Relaxed structures from a DFT study of the reaction Si-N + NH3 → Si-NH2 + H-N of one molecule with one Si-N bond in silicon-rich hydrogenated amorphous silicon nitride (SiN:H) with 13% H (modelled as Si52N56H16)

They can include metastable forms, forms that only their symmetry keeps from distorting, and reference structures, such as a clean host or a free molecule. Many lattices were held, and may come from another functional. Learned potentials proposed many of the starting structures, and made any amorphous part.

A cell of the film with the gas or its products, at a minimum along the reaction's path (19 H, 57 N and 52 Si atoms), relaxed in r2SCAN+rVV10:
128
Lattice="11.4863 -0.1544 0.0192 -0.1547 11.3908 0.1011 0.0189 0.1016 11.1727" pbc="T T T"
Si 7.312 6.819 0.131
N 4.7 5.514 0.197
Si 4.957 3.768 0.398
Si 2.02 3.18 0.508
H 7.603 5.471 0.641
N 8.866 10.389 0.707
Si 0.763 9.987 0.847
H 4.189 10.34 0.842
N 1.426 1.584 0.891
N 11.333 6.475 1.003
Si 4.66 7.064 1.057
Si 9.341 8.822 1.197
N 7.826 1.418 1.418
N 6.299 7.53 1.361
N 11 8.953 1.632
Si 10.346 5.153 1.667
Si 7.913 11.155 1.929
N 1.958 3.881 2.044
N 4.689 3.374 2.058
Si 4.804 10.734 2.137
N 6.47 10.231 2.185
N 1.69 10.599 2.223
Si 0.278 7.701 2.273
H 7.442 3.753 2.351
Si 1.717 0.888 2.533
H 8.152 5.325 2.546
Si 6.868 8.589 2.629
Si 4.755 1.68 2.678
N 1.926 7.938 2.698
N 8.576 8.361 2.658
Si 7.695 2.38 2.82
Si 3.432 4.401 2.808
N 9.086 5.644 2.79
Si 0.448 4.125 2.856
Si 3.32 6.814 2.862
H 8.679 11.14 3.187
Si 2.233 9.524 3.444
N 3.982 9.788 3.427
N 3.174 1.37 3.478
N 6.246 1.809 3.592
Si 9.257 7.113 3.683
N 10.979 7.146 3.739
N 0.453 0.979 3.823
N 9.093 2.277 3.827
Si 10.864 2.247 3.992
N 6.343 8.358 4.24
N 1.079 4.905 4.295
N 3.968 7.195 4.411
Si 4.72 8.749 4.58
H 8.879 2.807 4.679
H 6.565 5.796 4.733
Si 2.591 4.066 4.894
Si 0.359 6.358 4.86
N 1.337 9.836 4.997
Si 3.084 1.808 5.199
Si 6.288 2.04 5.266
Si 6.903 7.111 5.344
N 8.612 7.288 5.29
Si 0.662 11.401 5.367
H 6.812 3.397 5.587
N 1.581 7.22 5.645
N 10.902 2.757 5.673
H 7.235 1.045 5.825
N 4.707 1.719 5.853
Si 3.268 6.714 5.91
N 10.632 5.803 6.036
N 2.071 0.811 6.23
N 3.135 5.006 6.2
N 4.524 9.212 6.217
Si 1.076 8.664 6.333
H 4.785 10.173 6.434
N 10.746 11.268 6.489
Si 11.182 4.268 6.602
Si 9.75 7.19 6.608
N 10.842 8.529 6.795
Si 10.713 1.538 6.858
N 6.324 7.148 6.999
Si 1.836 5.066 7.365
Si 4.716 7.888 7.389
Si 4.904 1.422 7.539
H 7.495 11.306 7.679
H 10.32 4.117 7.778
H 8.35 4.297 7.769
Si 10.696 9.989 7.774
H 4.863 11.368 7.874
Si 1.953 1.243 7.951
N 9.423 1.835 7.98
N 0.454 2.076 8.019
N 1.857 8.671 7.952
N 6.392 2.141 8.099
N 3.486 2.026 8.247
N 7.506 4.704 8.169
Si 7.356 6.435 8.226
N 8.93 7.167 8.163
Si 7.847 1.184 8.303
H 6.192 9.816 8.303
Si 2.233 7.017 8.541
N 5.489 9.183 8.694
N 2.067 4.179 8.819
Si 6.377 3.666 8.935
N 4.878 4.467 8.869
N 3.937 7.13 8.896
Si 1.171 9.854 9.052
N 9.489 9.875 9.115
Si 10.705 2.18 9.198
Si 3.519 3.443 9.185
H 4.769 9.742 9.156
N 1.829 0.113 9.325
H 5.941 8.601 9.412
Si 9.57 8.088 9.542
Si 4.926 6.018 9.699
N 6.548 6.717 9.735
N 1.144 6.383 9.822
N 8.017 0.897 9.989
N 10.913 3.686 9.975
Si 0.999 4.634 10.079
H 8.92 5.205 10.186
N 10.725 0.875 10.311
Si 9.211 11.17 10.35
Si 0.153 7.529 10.582
N 1.099 9.038 10.627
N 6.431 3.269 10.696
Si 0.849 0.6 10.796
N 3.57 3.14 10.87
Si 9.514 4.089 10.957
Si 7.835 2.286 11.069
N 8.721 7.909 11.054
H 4.08 8.08 11.225

A cell of the film with the gas or its products, at a minimum along the reaction's path (19 H, 57 N and 52 Si atoms), relaxed in r2SCAN+rVV10:
128
Lattice="11.4863 -0.1544 0.0192 -0.1547 11.3908 0.1011 0.0189 0.1016 11.1727" pbc="T T T"
Si 7.325 6.834 0.105
H 4.052 7.982 0.214
N 4.759 5.495 0.267
Si 4.978 3.748 0.427
Si 2.022 3.196 0.514
H 7.629 5.487 0.611
N 8.903 10.406 0.698
Si 0.792 9.989 0.83
H 4.23 10.381 0.771
N 1.436 1.593 0.89
N 11.352 6.479 0.994
Si 4.713 7.029 1.145
Si 9.372 8.835 1.18
N 7.84 1.433 1.411
N 6.341 7.531 1.358
N 11.033 8.949 1.612
Si 10.369 5.156 1.659
Si 7.94 11.169 1.914
N 4.707 3.353 2.08
N 1.981 3.894 2.051
Si 4.832 10.739 2.079
N 6.5 10.239 2.153
N 1.707 10.602 2.211
Si 0.31 7.699 2.265
H 7.446 3.759 2.373
Si 1.734 0.891 2.529
H 8.174 5.345 2.529
N 8.62 8.378 2.644
Si 6.915 8.603 2.6
Si 4.776 1.66 2.69
N 1.959 7.926 2.704
Si 7.71 2.379 2.822
Si 3.457 4.387 2.825
N 9.11 5.655 2.777
Si 0.473 4.141 2.866
Si 3.347 6.799 2.924
H 8.696 11.156 3.177
N 4.01 9.775 3.347
Si 2.262 9.525 3.425
N 3.191 1.365 3.486
N 6.271 1.788 3.598
Si 9.29 7.123 3.669
N 11.012 7.152 3.736
N 0.471 0.988 3.816
N 9.115 2.285 3.82
Si 10.884 2.257 3.987
N 6.379 8.341 4.189
N 1.113 4.921 4.306
N 3.998 7.222 4.463
Si 4.77 8.777 4.511
H 8.902 2.821 4.668
H 6.602 5.785 4.687
Si 2.626 4.087 4.914
Si 0.389 6.374 4.868
N 1.365 9.846 4.986
Si 3.104 1.82 5.203
Si 6.305 2.057 5.269
Si 6.927 7.103 5.301
N 8.637 7.289 5.269
Si 0.685 11.412 5.359
H 6.82 3.424 5.561
N 10.919 2.771 5.666
N 1.607 7.234 5.666
H 7.261 1.08 5.84
N 4.724 1.743 5.854
N 10.66 5.819 6.044
Si 3.298 6.766 5.971
N 4.6 9.325 6.097
N 2.089 0.821 6.228
N 3.18 5.043 6.215
Si 1.086 8.684 6.328
H 4.786 10.302 6.31
N 10.766 11.28 6.476
Si 11.198 4.277 6.598
Si 9.758 7.205 6.601
Si 10.726 1.547 6.848
N 10.852 8.545 6.784
N 6.334 7.168 6.94
Si 4.82 8.1 7.325
Si 1.864 5.046 7.36
Si 4.914 1.43 7.544
H 8.317 4.332 7.721
H 7.485 11.315 7.68
H 10.344 4.126 7.78
Si 10.714 10.007 7.764
Si 1.967 1.253 7.948
H 4.854 11.385 7.886
N 9.433 1.837 7.967
N 0.466 2.087 8.01
N 1.859 8.662 7.953
N 6.402 2.168 8.095
N 3.492 2.052 8.242
N 7.492 4.743 8.154
Si 7.334 6.48 8.201
N 8.922 7.196 8.15
Si 7.85 1.193 8.294
H 5.815 9.944 8.334
Si 2.143 7 8.534
N 5.21 9.185 8.639
N 2.071 4.193 8.835
Si 6.381 3.69 8.926
N 4.868 4.495 8.873
Si 1.197 9.865 9.046
N 3.799 7.091 9.142
N 9.507 9.901 9.099
Si 10.71 2.174 9.186
Si 3.519 3.45 9.199
N 1.838 0.127 9.32
Si 9.561 8.123 9.523
H 5.656 8.769 9.451
N 6.529 6.719 9.726
H 3.844 7.942 9.717
Si 4.948 5.977 9.768
N 1.013 6.37 9.753
N 8.035 0.917 9.983
N 10.906 3.671 9.972
Si 0.968 4.635 10.073
H 8.947 5.22 10.172
N 10.742 0.879 10.303
Si 9.225 11.185 10.337
Si 0.117 7.55 10.572
N 1.129 9.028 10.613
N 6.433 3.276 10.689
Si 0.865 0.608 10.789
N 3.577 3.161 10.882
Si 9.516 4.096 10.951
N 8.723 7.935 11.037
Si 7.844 2.298 11.06

A cell of the film after the reaction (19 H, 57 N and 52 Si atoms), relaxed in r2SCAN+rVV10:
128
Lattice="11.4863 -0.1544 0.0192 -0.1547 11.3908 0.1011 0.0189 0.1016 11.1727" pbc="T T T"
Si 7.321 6.84 0.094
N 4.812 5.485 0.298
H 4.099 7.993 0.26
Si 4.995 3.743 0.434
Si 2.026 3.199 0.51
H 7.635 5.484 0.569
H 4.253 10.407 0.729
N 8.92 10.409 0.694
Si 0.804 9.978 0.82
N 1.448 1.589 0.884
N 11.359 6.474 0.99
Si 4.743 7.012 1.173
Si 9.383 8.837 1.175
N 7.852 1.436 1.405
N 6.368 7.518 1.378
N 11.045 8.943 1.606
Si 10.376 5.151 1.654
Si 7.954 11.173 1.905
N 4.716 3.341 2.085
N 1.989 3.892 2.05
N 6.513 10.24 2.133
Si 4.847 10.743 2.05
N 1.714 10.599 2.202
Si 0.321 7.691 2.259
H 7.452 3.758 2.383
Si 1.745 0.887 2.523
H 8.176 5.365 2.509
N 8.641 8.389 2.645
Si 6.939 8.61 2.593
Si 4.787 1.652 2.69
N 1.97 7.917 2.696
Si 7.72 2.376 2.821
Si 3.467 4.376 2.826
N 9.114 5.663 2.764
Si 0.483 4.142 2.868
Si 3.354 6.789 2.931
H 8.702 11.157 3.173
N 4.021 9.761 3.295
Si 2.272 9.519 3.41
N 3.202 1.357 3.486
N 6.284 1.774 3.596
Si 9.306 7.126 3.662
N 11.028 7.147 3.733
N 0.484 0.985 3.811
N 9.128 2.282 3.816
Si 10.896 2.254 3.984
N 6.396 8.354 4.178
N 1.129 4.921 4.306
N 4.001 7.236 4.469
Si 4.781 8.785 4.47
H 8.915 2.817 4.666
H 6.599 5.802 4.72
Si 2.642 4.092 4.919
Si 0.402 6.373 4.87
N 1.381 9.842 4.978
Si 3.118 1.819 5.202
Si 6.317 2.065 5.264
Si 6.95 7.128 5.296
N 8.656 7.293 5.263
Si 0.701 11.409 5.352
H 6.829 3.437 5.539
N 10.933 2.768 5.663
N 1.62 7.235 5.669
H 7.276 1.096 5.841
N 4.736 1.754 5.853
N 10.672 5.817 6.044
Si 3.31 6.78 5.983
N 4.615 9.397 6.035
N 2.105 0.818 6.223
N 3.2 5.056 6.216
H 5.03 10.307 6.224
Si 1.097 8.685 6.327
N 10.78 11.275 6.466
Si 11.212 4.273 6.596
Si 9.769 7.203 6.603
Si 10.739 1.542 6.842
N 10.862 8.543 6.781
N 6.365 7.238 6.936
Si 4.877 8.178 7.232
Si 1.876 5.043 7.359
Si 4.938 1.437 7.542
H 8.318 4.376 7.734
H 7.486 11.316 7.672
H 5.1 0.002 7.763
H 10.363 4.122 7.781
Si 10.715 10.007 7.757
Si 1.983 1.246 7.944
N 9.447 1.827 7.961
N 0.48 2.073 8.007
N 1.868 8.659 7.955
N 6.42 2.187 8.09
N 3.51 2.043 8.249
N 7.479 4.775 8.15
Si 7.327 6.51 8.208
N 8.926 7.201 8.15
Si 7.857 1.188 8.286
Si 2.114 6.983 8.553
N 5.217 9.182 8.59
N 2.073 4.185 8.834
Si 6.385 3.702 8.925
N 4.87 4.499 8.881
H 4.516 9.864 8.863
Si 1.187 9.856 9.042
N 9.506 9.905 9.089
Si 10.72 2.155 9.18
Si 3.526 3.449 9.202
N 1.863 0.109 9.314
N 3.666 6.997 9.302
H 5.665 8.78 9.406
Si 9.556 8.136 9.52
N 0.914 6.345 9.701
N 6.498 6.761 9.718
Si 4.923 5.977 9.79
H 3.76 7.879 9.806
N 8.048 0.92 9.978
N 10.907 3.642 9.973
Si 0.954 4.625 10.059
H 8.972 5.219 10.16
N 10.76 0.86 10.294
Si 9.232 11.183 10.329
Si 0.093 7.543 10.565
N 1.133 9.01 10.605
N 6.442 3.272 10.685
Si 0.881 0.599 10.784
N 3.584 3.17 10.887
Si 9.523 4.089 10.945
N 8.718 7.943 11.033
Si 7.853 2.299 11.054

A cell of the film with the gas or its products, at a minimum along the reaction's path (19 H, 57 N and 52 Si atoms), relaxed in r2SCAN+rVV10:
128
Lattice="11.4863 -0.1544 0.0192 -0.1547 11.3908 0.1011 0.0189 0.1016 11.1727" pbc="T T T"
Si 7.413 6.851 0.13
H 4.133 7.974 0.1
N 4.823 5.517 0.255
Si 5.084 3.776 0.434
Si 2.141 3.206 0.541
H 7.728 5.519 0.673
N 8.998 10.415 0.731
H 4.331 10.406 0.795
N 1.541 1.612 0.926
Si 0.874 10.012 0.864
N -0.053 6.654 1.009
Si 4.772 7.073 1.093
Si 9.462 8.842 1.208
N 7.959 1.444 1.447
N 6.406 7.561 1.372
Si 10.464 5.168 1.691
N 11.117 8.976 1.655
Si 8.046 11.181 1.95
N 4.816 3.389 2.098
N 2.089 3.914 2.075
Si 4.933 10.78 2.1
N 6.595 10.261 2.194
N 1.796 10.626 2.245
Si 0.385 7.721 2.296
H 7.559 3.771 2.396
Si 1.838 0.915 2.563
H 8.272 5.338 2.564
Si 7 8.614 2.618
Si 4.879 1.701 2.713
N 2.034 7.951 2.724
N 8.699 8.375 2.669
Si 3.563 4.418 2.846
N 9.204 5.653 2.818
Si 7.821 2.396 2.852
Si 0.578 4.154 2.888
Si 3.429 6.836 2.906
H 8.8 11.155 3.215
Si 2.345 9.541 3.446
N 4.098 9.805 3.364
N 3.298 1.395 3.516
N 6.374 1.814 3.622
Si 9.368 7.125 3.702
N 11.089 7.173 3.767
N 0.581 1.004 3.854
N 9.221 2.293 3.857
Si 10.991 2.272 4.021
N 6.483 8.374 4.237
N 1.211 4.943 4.324
N 4.058 7.284 4.468
Si 4.873 8.784 4.479
H 9.007 2.823 4.71
H 6.647 5.811 4.732
Si 2.728 4.128 4.942
Si 0.469 6.385 4.889
N 1.496 9.863 5.036
Si 3.212 1.859 5.235
Si 0.955 0.042 5.296
Si 6.415 2.059 5.296
N 8.711 7.29 5.308
Si 7 7.113 5.361
H 6.982 3.402 5.603
N 11.03 2.785 5.699
N 1.681 7.255 5.676
H 7.334 1.038 5.857
N 4.831 1.785 5.882
Si 3.37 6.814 5.977
N 10.746 5.827 6.067
N 4.835 9.438 6.115
N 3.278 5.094 6.234
N 2.212 0.836 6.261
H 5.622 10.076 6.266
Si 1.16 8.687 6.369
H 3.994 9.977 6.351
N 10.879 11.296 6.509
Si 11.309 4.293 6.632
Si 9.847 7.211 6.632
N 10.935 8.56 6.812
Si 10.839 1.564 6.883
N 6.402 7.178 7
Si 1.961 5.097 7.394
Si 5.031 1.441 7.569
Si 4.841 7.942 7.571
H 8.428 4.333 7.721
H 7.618 11.318 7.716
H 10.452 4.14 7.811
Si 10.816 10.022 7.8
H 4.982 11.391 7.879
Si 2.08 1.269 7.986
N 9.547 1.853 8.002
N 0.579 2.103 8.043
N 1.968 8.69 7.973
N 6.525 2.167 8.124
N 7.611 4.742 8.171
Si 7.441 6.476 8.244
N 9.02 7.207 8.178
Si 7.968 1.2 8.331
N 3.608 2.049 8.276
H 6.012 9.872 8.463
Si 2.322 7.028 8.592
N 5.242 9.238 8.645
N 2.196 4.212 8.851
N 5.001 4.463 8.913
Si 6.508 3.688 8.961
N 4.004 7.044 8.953
Si 1.299 9.883 9.078
N 9.615 9.911 9.137
Si 10.825 2.201 9.22
Si 3.64 3.456 9.221
N 1.939 0.142 9.356
Si 9.666 8.124 9.555
H 5.149 9.068 9.639
Si 5.041 6.002 9.751
N 1.222 6.4 9.849
N 6.649 6.699 9.758
N 8.145 0.926 10.018
N 11.032 3.705 10
Si 1.112 4.653 10.105
H 9.04 5.229 10.21
N 10.846 0.904 10.339
Si 9.335 11.198 10.373
Si 0.241 7.555 10.604
N 1.204 9.058 10.646
N 6.56 3.29 10.729
Si 0.967 0.629 10.824
N 3.69 3.154 10.908
Si 9.632 4.111 10.979
Si 7.963 2.31 11.095
N 8.825 7.943 11.067

A cell of the film with the gas or its products, at a minimum along the reaction's path (19 H, 57 N and 52 Si atoms), relaxed in r2SCAN+rVV10:
128
Lattice="11.2671 -0.0066 -0.0688 -0.0067 11.2445 -0.048 -0.0685 -0.0476 11.0235" pbc="T T T"
H 11.143 4.202 0.11
Si 9.141 6.736 0.167
H 5.385 8.681 0.249
Si 2.059 0.087 0.581
H 9.578 1.215 0.605
N 2.804 1.615 0.592
N 4.828 5.888 0.581
Si 2.312 7.4 0.605
H 0.603 0.32 0.667
Si 3.473 4.765 0.736
N 7.709 5.956 0.735
Si 0.157 8.429 0.79
Si 8.152 1.134 0.944
H 10.163 10.73 1.203
N 7.502 2.676 1.346
N 2.223 5.807 1.357
N 5.068 0.744 1.501
N 10.05 7.558 1.468
N 3.549 8.174 1.706
N 4.076 3.583 1.909
Si 4.735 6.966 1.944
Si 3.79 1.866 2.005
N 2.347 10.527 2.023
H 0.041 3.907 2.102
N 10.412 10.775 2.194
N 7.752 0.181 2.304
Si 7.266 5.967 2.398
N 6.29 7.401 2.405
Si 0.679 9.967 2.357
Si 6.086 0.262 2.764
Si 3.58 9.526 2.819
N 6.526 4.529 3.043
Si 7.302 2.956 3.08
Si 2.436 5.911 3.076
N 5.388 9.965 3.143
Si 8.996 10.688 3.14
Si 9.415 7.691 3.208
Si 4.832 4.435 3.282
N 4.149 6.004 3.271
N 8.611 6.171 3.357
N 8.331 9.077 3.353
Si 0.405 3.861 3.527
Si 6.599 8.696 3.476
H 0.687 9.225 3.597
N 3.307 1.484 3.708
N 6.123 1.751 3.738
N 1.999 4.417 3.767
H 1.127 11.188 3.914
N 1.635 7.076 4.026
N 8.783 3.162 4.06
N 0.239 2.282 4.167
Si 1.65 1.242 4.383
Si 9.076 4.889 4.433
N 10.791 5.017 4.371
N 9.38 0.345 4.609
Si 4.738 2.007 4.744
N 10.356 7.715 4.688
N 4.472 3.715 4.81
Si 2.346 8.496 4.81
Si 9.938 1.96 4.895
Si 0.265 6.484 4.94
H 5.641 7.286 5.025
N 6.322 8.044 5.009
Si 2.849 4.228 5.272
N 1.081 9.391 5.726
H 8.473 5.18 5.753
Si 10.596 8.872 5.996
Si 9.048 10.639 5.98
N 1.77 1.052 6.093
N 3.358 7.775 6.106
N 7.249 10.47 6.063
N 5.058 1.33 6.342
H 7.612 1.738 6.262
Si 6.428 8.975 6.43
N 0.894 6.449 6.535
Si 2.65 6.231 6.581
N 10.226 2.075 6.693
Si 2.079 2.66 6.739
H 10.379 4.717 6.713
Si 1.65 10.691 6.719
Si 6.679 0.73 6.813
H 8.012 7.357 6.951
Si 4.164 8.863 7.208
N 3.194 10.299 7.429
Si 4.158 2.259 7.525
Si 10.636 3.546 7.529
N 7.4 8.003 7.452
Si 10.227 0.427 7.729
N 10.317 8.15 7.652
H 7.338 3.38 7.855
N 1.113 3.436 7.985
N 0.459 10.723 7.953
H 4.991 3.355 8.069
Si 0.362 7.065 8.062
N 2.927 5.854 8.274
H 5.788 5.898 8.589
N 1.555 8.151 8.65
N 4.266 8.216 8.831
N 9.068 10.625 8.781
N 3.311 1.459 8.859
Si 7.792 0.536 9.024
Si 8.13 2.938 9.04
N 9.669 3.804 8.997
Si 1.834 4.697 8.98
Si 3.425 11.006 8.978
Si 7.138 7.718 9.092
Si 9.609 8.997 9.115
Si 0.962 9.639 9.238
H 0.598 1.591 9.267
N 0.409 5.723 9.255
N 6.492 6.127 9.291
Si 2.906 7.314 9.312
N 10.881 1.34 9.354
H 10.421 2.189 9.71
N 4.917 10.692 9.746
Si 5.41 9.02 9.855
N 8.616 7.853 9.956
H 10.842 0.614 10.073
Si 10.382 4.989 10.113
N 2.214 10.451 10.082
N 10.935 9.213 10.234
Si 3.487 2.4 10.28
N 2.83 3.994 10.277
N 5.213 2.286 10.448
N 7.204 0.382 10.67
Si 6.258 5.433 10.824
Si 5.527 0.635 10.878
Si 6.634 3.219 10.882

A cell of the film after the reaction (19 H, 57 N and 52 Si atoms), relaxed in r2SCAN+rVV10:
128
Lattice="11.2671 -0.0066 -0.0688 -0.0067 11.2445 -0.048 -0.0685 -0.0476 11.0235" pbc="T T T"
H 11.166 4.082 0.084
Si 9.173 6.662 0.236
H 5.398 8.667 0.275
Si 2.044 0.059 0.611
H 9.591 1.205 0.603
N 2.801 1.585 0.628
N 4.846 5.864 0.616
Si 2.342 7.389 0.638
H 0.59 0.264 0.651
Si 3.481 4.742 0.758
N 7.723 5.901 0.779
Si 0.173 8.387 0.865
Si 8.171 1.113 0.959
N 7.468 2.642 1.314
H 10.195 10.813 1.259
N 2.247 5.795 1.386
N 5.074 0.72 1.526
N 10.065 7.517 1.534
N 3.576 8.163 1.739
N 4.079 3.559 1.934
Si 3.791 1.839 2.035
Si 4.762 6.957 1.972
H 0.09 3.996 2.094
N 2.351 10.512 2.065
N 7.777 0.189 2.347
N 10.431 10.793 2.253
Si 7.277 5.961 2.437
N 6.316 7.403 2.432
Si 0.683 9.96 2.402
Si 6.103 0.255 2.79
Si 3.593 9.517 2.85
Si 7.284 2.957 3.022
N 6.521 4.523 3.044
Si 2.465 5.924 3.102
N 5.409 9.961 3.18
Si 9.015 10.7 3.199
Si 4.835 4.424 3.302
N 4.174 6.001 3.301
Si 9.428 7.69 3.27
N 8.609 6.179 3.413
N 8.357 9.088 3.409
Si 0.454 3.895 3.512
Si 6.624 8.698 3.511
N 6.133 1.752 3.749
H 0.674 9.234 3.652
N 3.317 1.464 3.751
N 2.038 4.43 3.792
N 8.805 3.177 3.873
N 1.649 7.081 4.047
H 1.133 11.164 3.961
N 0.282 2.288 4.088
Si 1.65 1.224 4.407
Si 9.095 4.858 4.421
N 10.815 5.008 4.402
N 9.411 0.406 4.665
Si 9.946 2.063 4.707
Si 4.755 1.996 4.767
N 4.495 3.702 4.834
N 10.368 7.718 4.754
Si 2.378 8.485 4.842
Si 0.287 6.483 4.979
N 6.367 8.056 5.05
H 5.653 7.328 5.083
Si 2.877 4.216 5.294
H 8.466 5.039 5.745
N 1.115 9.37 5.762
N 1.677 1.04 6.138
N 3.414 7.764 6.124
Si 10.642 8.873 6.068
N 7.341 10.483 6.136
Si 9.147 10.758 6.088
H 7.569 1.737 6.283
N 5.059 1.303 6.369
N 9.988 2.628 6.368
Si 6.501 8.979 6.477
Si 2.705 6.219 6.607
N 0.963 6.453 6.554
H 9.038 2.417 6.709
Si 2.062 2.65 6.743
Si 1.657 10.66 6.771
Si 6.675 0.709 6.865
H 10.403 5.11 6.951
H 8.029 7.306 6.984
Si 4.207 8.857 7.232
Si 10.62 3.784 7.509
N 7.436 7.963 7.492
N 3.218 10.286 7.454
Si 4.129 2.214 7.554
N 10.345 8.081 7.691
H 7.352 3.272 7.868
N 1.087 3.501 7.918
N 0.503 10.558 8.035
Si 10.294 0.188 8.13
H 4.954 3.319 8.093
Si 0.405 7.02 8.091
N 2.976 5.817 8.3
H 5.75 5.876 8.643
N 1.607 8.086 8.687
N 4.307 8.192 8.847
N 3.28 1.417 8.89
N 9.027 10.445 8.855
N 9.627 3.857 8.977
Si 1.853 4.674 8.99
Si 3.432 10.964 9.018
Si 7.808 0.462 9.065
Si 8.155 2.903 9.073
Si 7.156 7.664 9.127
H 0.613 1.53 9.213
Si 9.64 8.851 9.18
N 10.897 1.307 9.28
N 0.436 5.692 9.298
N 6.483 6.089 9.321
Si 2.962 7.27 9.344
Si 1.016 9.539 9.334
H 10.434 2.117 9.665
N 4.942 10.669 9.757
Si 5.443 8.998 9.88
N 8.633 7.735 10
N 2.265 10.372 10.15
Si 10.406 4.94 10.15
Si 3.47 2.362 10.308
N 2.831 3.963 10.297
N 10.964 9.084 10.28
N 5.199 2.246 10.454
N 7.21 0.34 10.702
Si 5.532 0.605 10.904
Si 6.612 3.182 10.868
Si 6.271 5.399 10.858

A cell of the film with the gas or its products, at a minimum along the reaction's path (19 H, 57 N and 52 Si atoms), relaxed in r2SCAN+rVV10:
128
Lattice="10.9977 -0.0205 -0.093 -0.0211 11.4647 -0.0557 -0.0921 -0.0551 11.6884" pbc="T T T"
N 9.756 7.055 -0.1
N 7.143 10.625 -0.035
Si 1.96 4.559 0.118
N 1.126 0.979 0.287
Si 5.104 3.599 0.316
N 2.913 8.276 0.27
Si 8.772 10.999 0.368
Si 5.771 11.241 0.822
N 8.777 1.225 0.918
Si 7.36 5.511 0.91
Si 7.702 2.618 0.996
Si 8.727 8.054 0.972
Si 4.491 8.417 0.962
H 4.374 2.571 1.097
N 8.586 4.146 1.072
Si 1.469 8.15 1.237
N 0.876 9.795 1.212
N 5.691 4.984 1.296
N 2.958 4.638 1.645
N 9.209 9.668 1.581
N 4.817 10.006 1.622
Si 1.019 1.403 1.959
N 7.931 6.823 1.995
N 0.689 3.153 2.097
Si 10.076 3.97 2.15
Si 4.372 5.611 2.207
N 4.249 7.356 2.341
Si 10.689 10.107 2.347
N 10.789 0.361 2.544
N 6.81 2.466 2.533
Si 9.337 1.188 2.569
Si 6.544 0.785 2.873
Si 2.121 3.774 2.937
N 10.202 5.531 2.866
N 1.525 7.592 2.861
Si 4.191 10.762 3.077
N 9.421 2.786 3.197
N 8.15 0.323 3.401
Si 8.607 6.093 3.428
Si 2.64 0.976 3.589
Si 3.095 7.938 3.581
H 10.899 9.444 3.641
Si 0.614 6.303 3.699
Si 7.837 3.135 3.792
N 7.476 4.807 3.907
N 4.523 5.269 3.882
N 2.986 2.645 4.043
N 1.713 5.029 3.98
N 3.465 9.521 4.029
N 5.442 0.171 4.086
H 6.629 8.118 4.508
Si 5.955 4.961 4.787
Si 3.101 5.511 4.836
N 8.899 7.006 4.892
N 2.216 0.182 5.134
Si 8.375 0.613 5.066
N 2.9 7.153 5.117
N 7.838 2.259 5.289
H 9.787 0.461 5.436
N 5.46 3.45 5.494
Si 3.75 3.054 5.616
Si 10.464 6.425 5.594
Si 7.35 7.422 5.603
Si 3.012 10.183 5.572
N 7.368 10.857 5.697
Si 5.752 11.383 5.745
H 9.446 9.449 5.769
H 10.143 5.022 6
H 10.882 10.508 5.958
N 6.383 6.072 6.065
H 0.61 2.008 6.192
N 3.178 4.581 6.208
Si 1.757 1.136 6.526
Si 6.659 2.701 6.456
N 4.481 10.456 6.456
Si 2.152 7.522 6.623
N 2.004 9.221 6.618
Si 8.359 9.887 6.636
N 6.011 1.227 6.929
N 3.197 2.019 6.914
N 0.505 7.019 6.993
N 7.552 8.41 6.991
Si 0.589 10.088 7.239
N 6.981 3.83 7.716
Si 3.852 5.174 7.668
Si 6.173 5.382 7.672
N 3.178 6.783 7.809
N 1.379 0.063 7.851
N 8.797 10.887 7.992
H 8.16 0.183 8.209
Si 4.53 10.349 8.234
N 10.618 9.165 8.32
H 7.779 3.726 8.372
Si 6.845 8.173 8.509
Si 5.572 0.979 8.579
Si 3.626 2.303 8.61
Si -0.052 7.491 8.585
H 9.701 6.7 8.721
N 5.178 8.756 8.677
N 3.428 3.986 8.876
H 9.916 4.201 8.909
N 6.753 6.499 8.948
Si 3.927 7.606 9.124
Si 2.445 11.255 9.13
Si 9.338 9.914 9.292
H 6.761 1.124 9.46
N 9.178 3.984 9.58
N 7.902 8.907 9.666
N 2.662 1.44 9.768
H 0.241 2.385 9.953
H 8.913 4.854 10.041
N 0.932 7.362 10.018
N 4.428 6.212 10.139
H 9.599 3.392 10.293
Si 2.248 8.518 10.348
N 1.71 10.19 10.276
Si 3.669 4.691 10.434
H 6.751 2.806 10.491
Si 6.073 6.444 10.638
H 9.197 7.037 10.678
Si 1.444 2.179 10.812
N 9.886 10.638 10.787
Si 7.148 8.912 11.247
N 6.452 2.744 11.46
Si 0.356 6.608 11.528
N 5.689 8.022 11.477
Si 0.592 10.746 11.469
H 4.832 0.427 11.588
